Relaxed surfaces of LaTaNi2Si2 (P63/mmc)

Miller indices refer to the conventional cell with roughly a = 4.0 Å, c = 14.8 Å. A slab's termination, or an adsorbate's site, needn't be the most stable one. Unless it was free, the lattice is the bulk crystal's, which may come from another functional.

A (0001) slab (2 La, 4 Ni, 4 Si and 2 Ta atoms), relaxed in r2SCAN with the first 4 atoms held:
12
Lattice="3.9603 0 0 -1.9802 3.4298 0 0 0 28.4609" pbc="T T F"
La 0 0 13.151
Si 1.98 1.143 15.31
Ni 0 2.287 15.636
Ta 0 0 16.896
Si 0 2.287 7.988
Ni 1.98 1.143 8.224
Ta 0 0 9.386
Ni 1.98 1.143 10.782
Si 0 2.287 10.897
Ni 0 2.287 18.164
Si 1.98 1.143 18.577
La 0 0 20.475
